Relaxed structures from a DFT study of interstitial H near the interface of HfO2 on Si(001)

They can include metastable forms and reference structures, such as a clean host or a free molecule. Learned potentials proposed many of the starting structures, and made any amorphous part.

A periodic cell (H5Hf39O90Si104, charge -1), relaxed in HSE06:
238
Lattice="10.8885 0 0 0 10.8885 0 -0.3885 -0.5417 31.6355" pbc="T T T"
O 6.578 9.64 0.051
O 1.406 9.394 0.174
O 1.232 4.174 0.313
Si 7.689 8.423 0.417
Si 0.206 10.489 0.406
Si 5.498 10.805 0.539
Si 2.427 3.079 0.574
Si 5.882 4.975 0.746
Si 0.013 5.211 0.66
Si 2.464 8.267 0.712
Si 7.513 3.201 0.803
Si 1.26 1.329 1.703
Si 9.391 9.49 1.728
Si 4.024 4.106 1.942
Si 6.736 6.817 1.905
Si 3.999 9.556 1.898
Si 6.641 1.383 1.97
Si 9.358 4.064 1.971
Si 1.193 6.778 1.966
Si 2.596 0.041 3.194
Si 8.104 -0.006 3.174
Si 10.772 2.627 3.175
Si 5.328 8.152 3.242
Si 10.688 8.167 3.224
Si 5.265 2.693 3.336
Si 2.635 5.462 3.272
Si 8.09 5.507 3.318
Si 1.242 4.04 4.544
Si 1.21 9.545 4.538
Si 9.422 1.329 4.588
Si 6.674 4.102 4.605
Si 3.957 6.828 4.629
Si 6.717 9.531 4.551
Si 3.913 1.338 4.654
Si 9.428 6.83 4.676
Si 5.334 -0.025 5.933
Si 8.047 2.712 5.926
Si 10.801 5.417 5.94
Si 2.565 8.186 5.932
Si 10.763 -0.015 5.95
Si 2.566 2.719 5.973
Si 5.31 5.448 5.971
Si 8.033 8.188 5.968
Si 1.213 1.353 7.316
Si 6.679 1.351 7.299
Si 3.943 4.079 7.322
Si 9.411 4.072 7.282
Si 1.244 6.795 7.314
Si 6.674 6.818 7.309
Si 3.953 9.517 7.287
Si 9.398 9.532 7.323
Si 2.597 -0.007 8.636
Si 8.051 5.444 8.624
Si 8.032 -0.005 8.678
Si 5.31 2.706 8.662
Si 10.748 2.719 8.661
Si 2.594 5.437 8.691
Si 5.291 8.154 8.658
Si 10.75 8.155 8.662
Si 3.928 1.342 10.018
Si 9.396 1.369 10.024
Si 1.216 4.065 10.038
Si 6.689 4.097 9.979
Si 3.965 6.791 10.044
Si 9.39 6.788 10.014
Si 1.246 9.52 9.996
Si 6.644 9.513 10.017
Si -0.101 0.009 11.346
Si 8.043 2.764 11.346
Si 5.28 -0.015 11.374
Si 2.569 2.687 11.396
Si -0.131 5.449 11.384
Si 5.333 5.409 11.38
Si 7.975 8.106 11.357
Si 2.589 8.161 11.368
Si 6.626 1.433 12.644
Si 9.38 9.505 12.586
Si 3.963 4.04 12.723
Si 9.389 4.109 12.748
Si 1.263 6.788 12.736
Si 1.219 1.341 12.802
Si 6.65 6.745 12.801
Si 3.929 9.501 12.756
Si 8.018 0.034 13.832
Si 10.691 8.152 13.964
Si 5.287 2.694 14.131
Si -0.13 2.786 14.12
Si 2.664 5.414 14.093
Si 5.242 8.1 14.124
Si 2.586 -0.05 14.159
Si 8.024 5.386 14.188
Si 6.704 9.579 15.165
Si 9.27 1.367 15.261
Si 9.454 6.792 15.42
Si 1.144 9.416 15.389
Si 1.319 4.095 15.508
Si 3.968 1.3 15.554
Si 6.618 4.032 15.578
Si 3.945 6.732 15.613
H 1.155 1.285 16.3
Si 0.023 0.28 16.445
Si 8.125 8.369 16.503
Si 1.998 7.621 16.622
Si 5.561 -0.013 16.735
Si 0.34 5.878 16.686
Si 7.699 2.296 16.752
Si 2.917 2.954 16.899
Si 5.163 5.208 17.073
O 6.647 1.12 17.281
O 6.927 7.65 17.32
O 9.106 9.416 17.28
O 4.046 4.034 17.509
H 8.386 2.836 17.95
H 2.193 8.054 18.022
O 5 9.925 17.975
O 10.589 0.484 18.051
O -0.017 5.421 18.198
O 2.446 2.366 18.365
O 5.735 5.731 18.521
Hf 5.958 7.973 19.03
Hf 9.224 10.169 19.16
Hf 1.003 1.395 19.452
O 7.661 8.972 19.471
O 1.672 10.29 19.508
O 3.88 7.868 19.568
Hf 3.662 9.98 19.699
O 10.593 2.846 19.781
O 8.579 6.151 19.847
O 8.088 0.843 19.859
Hf 10.108 4.854 19.931
O 4.331 1.027 20.001
O 5.95 3.006 20.017
Hf 3.934 3.143 20.192
O 10.092 8.737 20.257
Hf 6.806 4.935 20.425
O 2.467 4.544 20.491
O 8.495 3.76 20.595
O 6.504 7.085 20.735
O 5.438 9.68 20.65
O 10.51 0.379 20.761
Hf 6.269 0.81 20.781
O 4.793 5.044 21.048
O 2.083 1.963 21.078
Hf 3.304 6.591 21.12
Hf 8.37 7.835 21.135
Hf 9.199 1.987 21.315
Hf 0.809 9.573 21.439
O 0.317 5.26 21.529
O 1.48 7.631 21.566
O 2.893 10.074 21.627
O 7.513 9.953 21.937
O 7.308 1.922 22.15
O 4.032 2.871 22.243
Hf 1.632 3.786 22.265
O 4.38 7.641 22.318
O 9.103 6.331 22.417
O -0.25 2.793 22.541
O 6.878 4.928 22.481
O 5.233 0.464 22.664
Hf 3.197 0.876 22.705
O 10.105 8.712 22.79
Hf 5.648 9.086 22.759
O 3.01 5.412 22.927
Hf 0.122 6.749 22.977
Hf 5.001 4.51 23.206
O 7.379 7.962 23.23
O 1.001 -0.318 23.287
O 9.188 0.748 23.402
O 2.008 2.222 23.663
Hf 8.573 9.741 23.698
O 0.829 5.027 24.043
Hf 7.795 6.003 24
Hf 0.176 1.452 24.064
Hf 6.759 1.482 24.054
O 1.596 7.699 24.335
O 6.01 3.245 24.377
O 3.282 -0.274 24.46
O 5.694 5.982 24.506
O 6.619 10.355 24.488
O 9.898 6.642 24.828
O 4.935 8.558 24.752
Hf 2.584 5.96 24.922
O 3.643 4.213 25.085
O 8.511 4.416 25.199
Hf 1.625 9.572 25.2
O 0.198 2.834 25.522
O 5.079 1.356 25.577
Hf 10.471 4.78 25.745
O 8.829 9.595 25.687
O 0.72 0.395 25.788
O 7.956 1.506 25.752
O 7.61 7.023 25.847
Hf 4.793 10.275 25.844
Hf 5.634 7.233 26.105
Hf 4.325 2.978 26.427
O 1.372 5.603 26.518
O 3.615 6.784 26.49
Hf 9.382 7.756 26.547
O 0.311 8.707 26.702
O 3.05 9.439 26.719
Hf 7.747 3.284 26.82
O 5.887 4.179 26.897
O 6.184 9.174 27.046
Hf 7.983 -0.128 27.275
Hf 0.439 1.811 27.339
O 9.73 3.367 27.339
O 2.454 2.679 27.354
O 9.873 5.975 27.499
O 4.459 0.314 27.926
O 9.797 0.467 27.853
O 7.093 1.709 28.01
Hf 2.248 6.589 28.083
O 6.031 6.739 28.148
O 8.875 8.877 28.2
O 1.404 0.185 28.531
O 7.787 4.335 28.72
O 3.614 5.263 28.713
Hf -0.111 9.697 28.672
Hf 3.068 9.876 28.662
O 4.69 2.939 28.759
Hf 5.802 4.872 28.882
O 1.623 8.4 28.936
Hf 10.022 4.596 29.01
O 6.943 -0.437 29.14
O 0.471 2.941 29.088
Hf 2.442 3.585 29.177
O 1.141 5.316 29.175
Hf 6.376 8.499 29.18
Hf 5.614 1.15 29.261
O 4.425 8.616 29.381
O 7.498 7.409 30.52
O 10.233 10.205 30.525
O 4.662 0.187 30.827
O 2.744 2.412 30.756
O 5.399 4.823 30.816
O 9.781 5.085 30.923
H 7.351 2.29 30.977
H 2.72 7.041 31.194

A periodic cell (H9Hf78O180Si208, charge +1), relaxed in HSE06:
475
Lattice="10.8885 10.8885 0 -10.8885 10.8885 0 -0.3885 -0.5417 31.6355" pbc="T T T"
O 1.329 9.35 0.178
O 1.327 20.24 0.184
O 1.187 4.137 0.296
O 1.188 15.027 0.301
Si -3.253 8.386 0.393
Si 7.637 8.387 0.398
Si 0.163 10.481 0.408
Si -5.527 10.71 0.439
Si 5.364 10.714 0.442
Si 0.165 21.373 0.418
Si 2.403 3.069 0.557
Si 2.404 13.959 0.559
Si -0.019 5.183 0.664
Si 2.389 8.221 0.705
Si -5.06 15.856 0.741
Si 5.833 15.854 0.739
Si -0.018 16.072 0.669
Si 2.387 19.11 0.709
Si -3.449 14.068 0.762
Si 7.442 14.067 0.765
Si 1.237 1.312 1.692
Si -1.562 9.48 1.696
Si 9.327 9.48 1.701
Si 1.235 12.198 1.686
Si -1.583 4.025 1.937
Si 3.971 4.098 1.938
Si -4.192 6.794 1.9
Si 6.695 6.794 1.901
Si -6.961 9.501 1.889
Si 3.928 9.501 1.886
Si -4.357 12.221 1.855
Si 6.534 12.221 1.86
Si -1.585 14.913 1.936
Si 3.974 14.987 1.937
Si 1.138 6.743 1.977
Si 1.139 17.631 1.981
Si -2.875 10.865 3.118
Si 8.015 10.865 3.122
Si -0.161 2.6 3.156
Si -5.606 8.12 3.235
Si 5.282 8.121 3.234
Si -0.264 8.15 3.205
Si -8.337 10.902 3.188
Si 2.55 10.902 3.183
Si -0.161 13.487 3.152
Si -0.264 19.039 3.208
Si 2.586 5.438 3.28
Si -2.839 5.47 3.3
Si -5.674 13.542 3.292
Si 5.215 13.543 3.293
Si 2.588 16.326 3.281
Si -2.84 16.357 3.3
Si 1.192 4.011 4.534
Si -4.222 9.51 4.528
Si 1.155 9.518 4.518
Si 6.666 9.509 4.529
Si -1.532 12.186 4.543
Si 9.356 12.186 4.546
Si 1.192 14.898 4.53
Si 1.156 20.407 4.521
Si 3.912 6.801 4.627
Si -7.015 12.201 4.636
Si 3.872 12.2 4.633
Si -4.261 14.947 4.572
Si 6.628 14.948 4.574
Si 3.913 17.689 4.628
Si -1.507 6.801 4.658
Si -1.507 17.689 4.658
Si -0.131 5.393 5.928
Si -2.905 8.164 5.947
Si 2.516 8.165 5.919
Si 7.984 8.163 5.947
Si -5.596 10.838 5.92
Si -0.189 10.844 5.924
Si 5.29 10.839 5.918
Si 10.699 10.843 5.926
Si -2.885 13.571 5.904
Si 8.002 13.571 5.906
Si -0.13 16.28 5.926
Si 2.516 19.052 5.92
Si 2.522 2.691 5.958
Si 5.269 5.409 5.951
Si 2.521 13.579 5.955
Si 5.269 16.296 5.953
Si 1.16 1.323 7.286
Si -1.522 4.044 7.261
Si 3.901 4.049 7.309
Si -4.258 6.787 7.285
Si 1.203 6.767 7.3
Si 6.632 6.787 7.285
Si -6.979 9.492 7.269
Si -1.538 9.498 7.311
Si 3.909 9.494 7.268
Si 9.35 9.496 7.312
Si -4.247 12.212 7.281
Si 1.161 12.213 7.284
Si 6.638 12.211 7.282
Si -1.52 14.932 7.26
Si 3.899 14.936 7.308
Si 1.202 17.653 7.3
Si -0.182 2.692 8.641
Si -2.877 5.418 8.606
Si -5.637 8.125 8.638
Si 5.253 8.126 8.636
Si -8.341 10.855 8.613
Si 2.55 10.859 8.611
Si -5.613 13.566 8.649
Si -0.18 13.582 8.641
Si -2.875 16.307 8.605
Si 2.556 5.414 8.68
Si -0.178 8.122 8.654
Si -2.9 10.857 8.669
Si 7.985 10.855 8.668
Si 5.271 13.565 8.651
Si 2.554 16.299 8.681
Si -0.18 19.006 8.655
Si -1.533 1.342 10.002
Si 1.177 4.037 10.018
Si -4.235 4.071 9.961
Si -1.536 6.747 10.007
Si -6.958 6.766 10.028
Si 3.935 6.769 10.027
Si -9.68 9.49 9.975
Si -4.29 9.482 10.005
Si 1.212 9.496 9.973
Si 6.597 9.482 10.008
Si -7.004 12.201 9.992
Si -1.528 12.233 10.004
Si 3.882 12.202 9.999
Si 1.176 14.924 10.024
Si -4.231 14.962 9.962
Si -1.537 17.634 10.012
Si -0.142 -0.023 11.32
Si -2.878 2.74 11.331
Si -2.945 8.08 11.341
Si 2.564 8.148 11.349
Si 7.94 8.077 11.345
Si -0.132 10.873 11.324
Si -2.873 13.631 11.333
Si 2.538 2.665 11.373
Si -5.589 5.382 11.364
Si -0.169 5.402 11.388
Si 5.304 5.386 11.365
Si -8.332 8.137 11.353
Si -5.666 10.842 11.363
Si 5.224 10.843 11.367
Si 2.534 13.554 11.384
Si -0.172 16.288 11.395
Si -1.532 9.48 12.563
Si 9.347 9.479 12.57
Si -4.309 12.304 12.601
Si 6.578 12.304 12.61
Si 3.933 4.016 12.697
Si 1.245 6.762 12.695
Si 3.932 14.905 12.707
Si 1.237 17.645 12.711
Si 1.184 1.312 12.763
Si -1.528 4.049 12.77
Si -4.263 6.715 12.779
Si 6.623 6.717 12.791
Si -7.011 9.473 12.766
Si 3.882 9.477 12.775
Si 1.185 12.203 12.785
Si -1.529 14.938 12.783
Si -2.9 10.922 13.779
Si 7.982 10.918 13.793
Si -0.19 8.141 13.928
Si -0.208 19.021 13.938
Si -0.135 2.712 14.14
Si 2.645 5.404 14.061
Si -5.672 8.065 14.112
Si 5.218 8.073 14.126
Si -5.621 13.567 14.102
Si 5.268 13.572 14.113
Si 2.638 16.283 14.079
Si -2.891 5.362 14.181
Si -8.364 10.841 14.157
Si 2.544 10.852 14.176
Si -0.141 13.603 14.164
Si -2.898 16.246 14.195
Si -4.191 9.559 15.111
Si 6.673 9.582 15.14
Si -1.649 1.308 15.279
Si -1.668 12.192 15.291
Si -1.405 6.754 15.371
Si -9.782 9.41 15.401
Si 1.124 9.41 15.402
Si -1.426 17.645 15.395
Si 1.303 4.087 15.466
Si -6.937 12.168 15.508
Si 3.963 12.185 15.545
Si 1.301 14.97 15.507
Si -4.293 4.015 15.573
Si -6.966 6.707 15.607
Si 3.92 6.702 15.607
Si -4.311 14.896 15.581
Si -2.743 8.335 16.404
Si 8.108 8.336 16.422
Si -0.552 10.596 16.537
Si 10.318 10.589 16.548
Si 1.987 7.605 16.625
Si 1.981 18.496 16.616
Si 0.341 5.853 16.685
Si -5.358 10.817 16.68
Si 5.552 10.869 16.737
Si 0.329 16.746 16.705
Si 2.894 2.948 16.826
Si -3.255 13.149 16.763
Si 7.679 13.172 16.752
Si 2.917 13.848 16.874
Si 5.122 5.177 17.089
Si 5.148 16.08 17.077
O -1.696 9.48 17.186
O 9.172 9.477 17.194
O -3.85 7.645 17.328
O 6.986 7.642 17.329
O -4.336 11.983 17.312
O 6.635 11.994 17.299
O 4.012 3.982 17.533
O 4.037 14.902 17.544
H -2.513 2.828 17.943
O -5.916 9.855 17.915
O -0.304 0.405 18.014
H 2.189 8.031 18.028
O 5.007 9.9 17.964
O -0.279 11.303 18.003
H -2.57 13.671 17.969
H 2.173 18.942 18.014
O 2.278 2.272 18.17
O -0.029 5.409 18.194
O -0.027 16.311 18.22
O 2.361 13.21 18.272
O 5.705 5.733 18.517
O -5.143 5.753 18.499
H -6.044 12.185 18.786
Hf -4.884 7.973 18.998
Hf 5.973 7.991 19.02
Hf -1.633 10.226 19.284
Hf 9.227 10.221 19.301
Hf 1.014 1.386 19.43
O -3.177 9.005 19.42
O 7.715 8.971 19.411
Hf 1.01 12.293 19.448
O -6.981 7.842 19.546
O -9.216 10.273 19.512
O 1.686 10.308 19.546
O 3.909 7.907 19.584
O -6.466 11.961 19.629
Hf -7.245 9.853 19.66
Hf 3.693 10.014 19.712
O -0.272 2.84 19.798
O -0.299 13.732 19.795
Hf -0.75 4.854 19.948
O -2.282 6.159 19.875
O -2.769 11.783 19.893
O 8.097 11.778 19.885
O -2.308 17.025 19.871
O 4.343 11.961 19.952
Hf -0.761 15.751 19.971
O -4.926 13.887 20.088
O 5.979 13.902 20.054
Hf 3.95 14.059 20.221
O -0.779 8.756 20.305
Hf -6.946 14.149 20.31
O -0.789 19.642 20.336
Hf -4.05 4.947 20.45
O 2.484 4.625 20.51
O 2.492 15.459 20.496
Hf -4.046 15.833 20.467
O -2.365 3.773 20.62
O -5.444 9.743 20.599
O 5.496 9.738 20.633
O -4.364 7.113 20.705
O 6.512 7.107 20.722
O -2.368 14.661 20.668
O -0.381 0.384 20.764
O -0.385 11.272 20.767
Hf -4.544 11.699 20.845
Hf 6.261 11.784 20.785
O -8.689 12.873 20.996
O 4.82 5.075 21.083
O 2.096 12.875 21.062
O 4.826 15.948 21.055
Hf 3.328 17.473 21.149
Hf 3.338 6.663 21.16
Hf -2.504 7.836 21.152
Hf -2.529 18.736 21.171
Hf -1.662 2.011 21.363
Hf -1.643 12.906 21.394
O 0.331 5.299 21.548
Hf -10.038 9.597 21.479
Hf 0.864 9.607 21.482
O 0.358 16.185 21.55
O 1.519 7.67 21.589
O -7.922 10.135 21.574
O 2.953 10.088 21.637
O 1.537 18.559 21.579
O 7.627 9.904 21.897
O -3.361 10.008 21.905
O -3.545 12.811 22.221
O 7.338 12.827 22.187
Hf 1.647 3.855 22.317
O -6.472 7.681 22.302
O 4.436 7.693 22.346
O -6.851 13.805 22.291
O 4.042 13.788 22.251
Hf 1.67 14.708 22.296
O -1.751 6.385 22.437
O -1.733 17.278 22.435
O -0.214 2.833 22.547
O -3.975 4.96 22.491
O -3.977 15.848 22.513
O -5.689 11.388 22.617
O -0.207 13.729 22.57
O 5.255 11.379 22.652
Hf 3.205 11.77 22.749
O -0.724 8.77 22.84
Hf -5.23 9.129 22.782
Hf 5.706 9.145 22.777
Hf -7.732 11.755 22.794
O 3.047 16.338 22.942
O -0.651 19.667 22.895
O 3.039 5.473 22.951
Hf 0.156 6.799 23.009
Hf 0.176 17.679 23.014
O -3.484 8.005 23.196
O 7.423 7.979 23.242
O -9.765 10.709 23.226
Hf 5.033 15.429 23.233
O 1.096 10.66 23.269
Hf -5.865 15.467 23.261
O -1.613 11.65 23.388
O 9.247 11.656 23.397
O 2.02 2.298 23.673
Hf -2.292 9.784 23.71
Hf 8.631 9.762 23.726
O 2.047 13.161 23.683
Hf -3.044 6.031 24.025
Hf -3.031 16.919 24.038
Hf 0.199 1.5 24.097
O 0.869 5.067 24.061
Hf -4.135 12.412 24.132
Hf 0.225 12.382 24.105
Hf 6.796 12.393 24.101
O 0.879 15.953 24.072
O 1.632 7.758 24.35
O -4.247 10.39 24.44
O 6.69 10.373 24.434
O -4.917 14.168 24.431
O 6.008 14.151 24.393
O 1.657 18.632 24.359
O -5.138 6.013 24.514
O 5.758 6.022 24.535
O -7.573 10.623 24.501
O 3.325 10.658 24.497
O -0.943 6.673 24.846
O -5.914 8.598 24.766
O 4.987 8.614 24.775
O -0.94 17.559 24.853
Hf 2.616 6.032 24.967
Hf 2.628 16.89 24.969
O 3.675 4.288 25.107
O 3.693 15.15 25.099
O -2.333 4.45 25.226
O -2.327 15.331 25.239
Hf -9.221 9.579 25.302
Hf 1.676 9.607 25.273
O 0.255 2.879 25.546
O -5.789 12.247 25.602
O 5.148 12.249 25.611
O 0.261 13.767 25.555
O -2.032 9.642 25.691
O 8.875 9.629 25.715
Hf -0.365 4.826 25.782
O -3.224 7.092 25.819
O -10.147 11.306 25.783
O 0.754 11.317 25.803
O -2.904 12.428 25.762
O 8.009 12.42 25.768
Hf -0.356 15.711 25.787
Hf -6.092 10.287 25.918
Hf 4.797 10.298 25.912
O -3.219 17.961 25.851
Hf -5.197 7.266 26.114
Hf 5.695 7.283 26.124
Hf -6.497 13.921 26.422
Hf 4.394 13.9 26.429
O -7.213 6.845 26.499
O 3.67 6.862 26.499
O 1.419 5.694 26.557
Hf -1.459 7.799 26.568
O 1.431 16.569 26.566
Hf -1.46 18.678 26.587
O 0.351 8.748 26.724
O 0.362 19.62 26.741
O -7.824 9.506 26.799
O 3.067 9.524 26.791
Hf -3.07 3.299 26.865
O -4.929 4.19 26.912
Hf -3.067 14.198 26.879
O -4.928 15.085 26.922
O -4.659 9.198 27.057
O 6.239 9.21 27.066
Hf -2.854 10.764 27.325
Hf 8.037 10.764 27.326
Hf 0.502 1.843 27.367
O 2.526 2.716 27.354
O -1.09 3.414 27.361
Hf 0.504 12.737 27.376
O 2.53 13.603 27.362
O -1.087 14.297 27.374
O -0.987 6.018 27.515
O -0.974 16.899 27.524
O -1.042 0.515 27.871
O -1.047 11.406 27.865
O -6.367 11.206 27.956
O 4.52 11.22 27.958
O -3.764 12.591 28.031
O 7.126 12.593 28.031
O -4.746 6.737 28.12
Hf 2.362 6.681 28.139
O 6.13 6.745 28.133
Hf 2.37 17.573 28.142
O -1.967 8.929 28.205
O 8.929 8.925 28.223
O -9.433 11.124 28.55
O 1.45 11.126 28.561
O -3.042 4.33 28.747
O 3.697 5.286 28.68
Hf -0.051 9.744 28.699
O 3.703 16.181 28.69
Hf -0.051 20.633 28.712
Hf -7.749 9.946 28.83
Hf 3.138 9.951 28.817
O -6.134 13.838 28.777
O 4.758 13.843 28.779
O -3.046 15.223 28.755
Hf -5.012 4.891 28.901
Hf -5.016 15.785 28.906
Hf -0.779 4.648 29.03
O -9.233 8.482 29.006
O 1.654 8.48 28.99
Hf -0.766 15.536 29.04
O 0.548 2.995 29.089
O 0.556 13.887 29.1
Hf 2.52 3.63 29.176
O 1.225 5.38 29.19
O -6.516 8.431 29.233
O 4.374 8.446 29.243
Hf -4.531 8.484 29.192
Hf 6.358 8.492 29.203
O -3.938 10.443 29.189
O 6.956 10.449 29.198
Hf 2.528 14.523 29.181
O 1.232 16.273 29.199
Hf -5.226 12.057 29.289
Hf 5.667 12.059 29.294
O -3.405 7.37 30.501
O 7.484 7.37 30.505
O -0.66 10.248 30.525
O 10.235 10.26 30.535
O -6.447 10.851 30.65
O 4.451 10.863 30.656
O -5.506 4.847 30.814
O -8.113 13.326 30.759
O 2.781 13.331 30.763
O -5.52 15.738 30.817
O -1.1 5.115 30.924
H -3.634 13.191 30.914
H 7.258 13.189 30.917
O -1.098 16.008 30.93
H 2.649 7.006 31.182
H 2.649 17.896 31.186
O -4.805 9.019 31.589
O 6.087 9.022 31.592
